Relaxed point defects in NbS3 (P-1)

Each is one defect in a periodic cell, named by the atoms that it adds and removes. Nearby atoms may have rearranged, and its site needn't be the most stable one. Unless it was free, the lattice is the bulk crystal's, which may come from another functional.

One interstitial Nb atom (Nb17S48, charge -1), loosely relaxed in HSE06:
65
Lattice="-1.1456 6.7321 9.1206 -1.143 -6.777 9.1034 9.9891 6.7526 0.0023" pbc="T T T"
S 1.826 2.411 1.623
S 4.691 2.512 1.707
S 9.139 5.912 1.751
Nb 0.603 0.78 3.091
Nb 5.648 4.359 3.232
S 3.18 0.788 4.002
S 8.132 7.551 4.019
S 3.167 4.23 4.145
S 8.18 4.222 4.199
S 0.685 -0.812 5.025
S 0.673 2.477 4.972
S 5.701 2.455 4.998
S 5.706 5.955 5.112
Nb 3.199 2.341 5.902
Nb 3.234 6.072 5.944
Nb 8.179 9.116 5.914
Nb 3.199 -0.663 5.951
Nb 8.242 2.338 6.007
Nb 8.197 6.079 5.956
S 2.192 -2.586 7.329
S -0.78 -2.537 7.445
S 2.218 4.214 7.392
S 4.21 4.181 7.384
S 7.216 4.214 7.408
S -0.793 4.168 7.492
S 4.415 7.621 7.496
S 7.201 10.945 7.45
S -0.728 0.87 7.58
S 2.176 0.859 7.631
S 4.177 0.865 7.673
S 2.408 7.63 7.693
S 7.271 7.612 7.709
S 7.104 0.895 7.813
Nb -1.021 -5.9 9.462
S 0.465 -0.945 10.507
S 5.402 -0.938 10.524
S 8.468 5.823 10.587
S 3.533 5.857 10.592
S 5.547 5.858 10.648
S 0.684 6.012 10.607
S 3.379 -0.944 10.656
S 0.494 2.519 10.76
S 5.439 2.528 10.804
S 8.486 9.251 10.823
S 3.399 2.534 10.945
S 8.017 2.527 10.95
S 5.556 9.255 10.92
Nb -0.493 -2.477 12.242
Nb -0.472 0.605 12.245
Nb 4.492 0.62 12.241
Nb -0.497 4.393 12.182
Nb 4.516 7.382 12.311
Nb 4.517 4.37 12.357
S 2.016 0.721 13.078
S 7.058 7.487 13.212
S 2.032 4.273 13.255
S 7.032 4.293 13.336
S -0.433 2.51 13.964
S 4.55 2.441 14.052
S -0.429 -0.908 14.174
S 4.561 5.948 14.292
Nb 2.092 2.324 14.958
Nb 7.11 6.079 15.229
S -1.251 0.876 16.362
S 3.036 4.165 16.49

One interstitial Nb atom (Nb17S48, charge -2, atomic moments summing to 0.8 μB), loosely relaxed in HSE06:
65
Lattice="-1.1456 6.7321 9.1206 -1.143 -6.777 9.1034 9.9891 6.7526 0.0023" pbc="T T T"
S 9.511 5.834 1.546
S 4.15 2.54 1.878
Nb 0.631 0.642 3.131
Nb 5.628 4.303 3.127
S 3.117 0.788 4.023
S 8.141 7.498 3.961
S 8.147 4.231 4.142
S 3.158 4.31 4.218
S 0.676 2.463 4.941
S 5.651 2.479 4.971
S 5.693 5.873 5.048
S 0.686 -0.798 5.108
Nb 8.202 9.1 5.844
Nb 8.175 2.34 5.899
Nb 3.165 2.365 5.909
Nb 8.2 6.073 5.932
Nb 3.177 -0.678 5.962
Nb 3.222 6.123 6.072
S 4.841 7.64 7.247
S -0.813 -2.566 7.381
S 2.19 -2.561 7.388
S -0.833 4.182 7.383
S 2.179 4.204 7.416
S 7.183 4.214 7.378
S -0.627 0.869 7.496
S 4.175 4.192 7.477
S 4.238 0.872 7.586
S 7.159 0.862 7.634
S 2.245 0.866 7.706
S 7.334 7.63 7.659
S 2.1 7.634 7.805
Nb 3.986 7.61 9.52
S 5.454 -0.956 10.486
S 0.414 5.816 10.544
S 0.53 -0.902 10.633
S 3.464 -0.937 10.561
S 8.499 5.852 10.578
S 5.677 5.999 10.618
S 0.452 -4.228 10.812
S 3.48 2.508 10.823
S 5.478 2.532 10.751
S 2.986 5.873 10.847
S 5.667 9.15 10.786
S 8.511 9.247 10.821
S 0.54 2.503 10.907
S 8.384 2.527 10.935
Nb 4.515 0.6 12.218
Nb 4.479 4.404 12.209
Nb 4.442 7.483 12.236
Nb -0.498 -2.386 12.344
Nb -0.503 0.626 12.29
Nb -0.507 4.338 12.345
S 7.012 7.514 13.127
S 2.044 0.731 13.162
S 2.013 4.208 13.318
S 7.012 4.275 13.257
S 4.548 2.489 13.95
S -0.469 2.427 14.101
S 4.512 5.926 14.182
S -0.463 -0.804 14.271
Nb 2.066 2.289 15.085
Nb 7.03 6.069 15.076
S 6.02 4.145 16.446
S 3.039 4.169 16.548
S -1.967 0.847 16.79

One interstitial Nb atom (Nb17S48, charge -3), loosely relaxed in HSE06:
65
Lattice="-1.1456 6.7321 9.1206 -1.143 -6.777 9.1034 9.9891 6.7526 0.0023" pbc="T T T"
S 9.512 5.835 1.55
S 4.153 2.521 1.869
Nb 0.634 0.642 3.131
Nb 5.639 4.301 3.125
S 3.113 0.78 4.033
S 8.145 7.503 3.958
S 8.151 4.23 4.143
S 3.159 4.311 4.22
S 0.673 2.465 4.941
S 5.651 2.469 4.961
S 5.693 5.877 5.039
S 0.68 -0.799 5.109
Nb 8.2 9.104 5.841
Nb 8.173 2.335 5.898
Nb 3.166 2.361 5.911
Nb 8.194 6.077 5.927
Nb 3.17 -0.679 5.97
Nb 3.215 6.127 6.086
S 4.835 7.64 7.264
S -0.818 -2.561 7.382
S 2.182 -2.564 7.394
S -0.823 4.181 7.382
S 2.178 4.196 7.413
S 7.175 4.213 7.366
S -0.636 0.871 7.495
S 4.18 4.189 7.474
S 4.235 0.871 7.588
S 7.156 0.861 7.633
S 7.318 7.634 7.644
S 2.237 0.869 7.71
S 2.078 7.625 7.8
Nb 3.954 7.612 9.526
S 5.465 -0.958 10.485
S 0.422 5.813 10.545
S 0.538 -0.901 10.639
S 3.471 -0.939 10.563
S 8.501 5.857 10.576
S 5.688 5.997 10.607
S 5.486 2.537 10.746
S 0.46 -4.224 10.821
S 3.48 2.508 10.831
S 2.983 5.867 10.821
S 5.683 9.148 10.784
S 8.51 9.246 10.825
S 0.549 2.502 10.917
S 8.386 2.528 10.935
Nb 4.523 0.603 12.212
Nb 4.476 4.413 12.208
Nb 4.446 7.472 12.211
Nb -0.499 -2.383 12.344
Nb -0.501 0.626 12.292
Nb -0.505 4.338 12.345
S 7.015 7.509 13.132
S 2.046 0.732 13.178
S 2.007 4.21 13.324
S 7.016 4.28 13.259
S 4.55 2.489 13.948
S -0.471 2.428 14.102
S 4.512 5.931 14.188
S -0.461 -0.805 14.269
Nb 2.062 2.288 15.098
Nb 7.036 6.07 15.082
S 6.022 4.153 16.438
S 3.038 4.18 16.545
S -1.963 0.852 16.794
